Relaxed surfaces of GaSiO3 (P-31m)

Miller indices refer to the conventional cell with roughly a = 4.7 Å, c = 6.1 Å. A slab's termination, or an adsorbate's site, needn't be the most stable one. Unless it was free, the lattice is the bulk crystal's, which may come from another functional.

A (10-11) slab (8 Ga, 24 O and 8 Si atoms), relaxed in r2SCAN:
40
Lattice="4.6557 0 0 2.3279 7.2979 0 0 0 26.3076" pbc="T T F"
O 1.815 0.79 6.978
O 3.286 5.705 7.197
Ga 4.943 1.445 7.672
Si 4.57 6.652 7.72
O 5.513 5.129 7.967
O 6.163 7.291 8.139
Si 2.35 5.778 8.595
Ga 4.655 3.609 8.696
O 2.957 4.227 9.232
O 3.792 6.773 9.243
O 6.338 5.841 10.286
O 5.487 3.418 10.437
Si 2.313 4.303 10.879
Ga 4.693 6.577 10.901
O 3.162 2.816 11.384
O 3.791 5.035 11.544
Si 4.643 3.556 12.008
Ga 2.337 1.289 12.18
O 1.461 4.452 12.424
O 5.286 2.028 12.623
O 4.025 3.658 13.685
O 3.195 1.234 13.883
Ga 2.319 4.397 14.127
Si 4.668 2.129 14.3
O 0.865 0.651 14.764
O 1.493 2.87 14.924
Si 2.343 1.383 15.429
Ga 2.29 6.406 15.407
O 3.824 2.267 15.87
O 5.301 7.143 16.022
O 1.699 1.459 17.076
O 3.191 6.211 17.065
Ga 4.656 2.077 17.612
Si 4.633 7.206 17.713
O 5.476 5.692 18.168
O 3.799 0.557 18.341
Ga 4.368 4.241 18.636
Si 2.414 6.332 18.588
O 3.698 7.278 19.111
O 2.841 4.895 19.33

A (11-20) slab (10 Ga, 30 O and 10 Si atoms), relaxed in r2SCAN:
50
Lattice="6.083 0 0 0 8.0639 0 0 0 24.9496" pbc="T T F"
O 0.885 1.501 6.921
O 0.885 6.563 6.921
O 1.072 4.032 7.145
Ga 1.636 0 7.631
Si 0.324 2.718 7.845
Si 0.324 5.346 7.845
Ga 4.101 0 8.202
O 5.218 4.032 8.309
O 5.151 1.518 8.665
O 5.151 6.546 8.665
O 1.085 2.564 9.368
O 1.085 5.5 9.368
O 0.989 0 9.52
Ga 4.338 4.032 10.016
Si 0.035 1.346 10.143
Si 0.035 6.718 10.143
Ga 1.962 4.032 10.237
O 5.084 0 10.735
O 5.156 2.575 10.969
O 5.156 5.489 10.969
O 0.975 1.456 11.65
O 0.975 6.608 11.65
O 1.001 4.032 11.878
Ga 1.851 0 12.496
Ga 4.232 0 12.454
Si 0 2.69 12.475
Si 0 5.374 12.475
O 5.082 4.032 13.072
O 5.108 1.456 13.3
O 5.108 6.608 13.3
O 0.927 2.575 13.981
O 0.927 5.489 13.981
O 0.999 0 14.215
Ga 4.121 4.032 14.712
Si 6.048 1.346 14.807
Si 6.048 6.718 14.807
Ga 1.745 4.032 14.933
O 5.094 0 15.43
O 4.998 2.564 15.582
O 4.998 5.5 15.582
O 0.932 1.518 16.284
O 0.932 6.546 16.284
O 0.865 4.032 16.641
Ga 1.982 0 16.747
Si 5.759 2.718 17.104
Si 5.759 5.346 17.104
Ga 4.447 0 17.318
O 5.011 4.032 17.805
O 5.198 1.501 18.028
O 5.198 6.563 18.028

A (10-10) slab (6 Ga, 18 O and 6 Si atoms), relaxed in r2SCAN:
30
Lattice="4.6557 0 0 0 6.083 0 0 0 24.9453" pbc="T T F"
O 1.189 0.953 6.807
O 3.467 5.13 6.807
Si 0 0 7.325
Ga 2.145 1.812 8.239
Ga 2.51 4.271 8.239
O 3.915 0.971 8.484
O 0.741 5.112 8.484
Si 0 0 9.847
O 1.455 0.996 9.892
O 3.201 5.087 9.892
O 3.799 0.964 11.024
O 0.857 5.119 11.024
Si 2.328 0 11.118
O 1.7 0.978 12.473
Ga 0.008 1.852 12.473
Ga 4.648 4.231 12.473
O 2.956 5.105 12.473
Si 2.328 0 13.827
O 3.799 0.964 13.922
O 0.857 5.119 13.922
Si 0 0 15.098
O 1.455 0.996 15.053
O 3.201 5.087 15.053
O 3.915 0.971 16.461
O 0.741 5.112 16.461
Ga 2.145 1.812 16.707
Ga 2.51 4.271 16.707
Si 0 0 17.621
O 1.189 0.953 18.138
O 3.467 5.13 18.138

A (2-1-12) slab (12 Ga, 36 O and 12 Si atoms), relaxed in r2SCAN:
60
Lattice="7.6602 0 0 0 8.0639 0 0 0 24.6352" pbc="T T F"
O 7.532 5.498 7.525
O 5.161 8.032 7.498
Ga 1.315 0.852 7.607
O 0.047 2.266 7.624
O 7.354 7.996 7.573
O 5.103 2.454 7.785
O 4.988 5.592 7.783
Si 6.255 1.286 7.895
Si 6.332 6.567 7.859
Ga 3.513 0.01 8.387
Ga 0.025 4.044 8.635
O 3.666 4.011 9.392
Si 4.797 5.353 9.444
Si 4.845 2.7 9.471
O 6.187 1.374 9.575
O 3.563 1.458 9.598
O 6.001 4.016 9.605
O 3.501 6.619 9.566
O 6.174 6.612 9.553
Ga 1.918 4.019 10.195
Ga 6.299 8.013 10.817
O 4.653 5.504 11.228
O 2.242 0.012 11.275
O 4.7 2.552 11.258
Si 3.42 1.348 11.376
O 2.101 5.501 11.433
Si 3.381 6.718 11.353
O 2.139 2.56 11.453
O 4.541 8.049 11.476
Ga 0.556 0.008 12.179
Ga 4.86 4.04 12.406
O 0.875 4.017 13.109
O 3.277 6.592 13.131
O 3.315 1.469 13.152
Si 2.035 2.686 13.232
Si 1.995 5.38 13.209
O 3.174 4.044 13.31
O 0.716 6.584 13.327
O 0.763 1.472 13.356
Ga 6.777 3.981 13.768
Ga 3.498 8.051 14.389
O 1.914 2.587 15.019
O 6.902 2.58 15.032
O 6.888 5.406 15.01
O 1.852 5.49 14.987
O 7.075 8.048 14.98
Si 0.618 1.321 15.141
Si 0.571 6.732 15.114
O 1.75 8.043 15.193
Ga 5.391 0.012 15.95
Ga 1.903 4.042 16.198
Si 6.743 2.535 16.726
Si 6.821 5.318 16.69
O 0.428 1.56 16.801
O 0.312 6.486 16.8
O 5.722 3.964 17.012
Ga 4.101 4.884 16.977
O 5.369 6.298 16.961
O 5.544 1.466 17.06
O 0.255 4 17.087
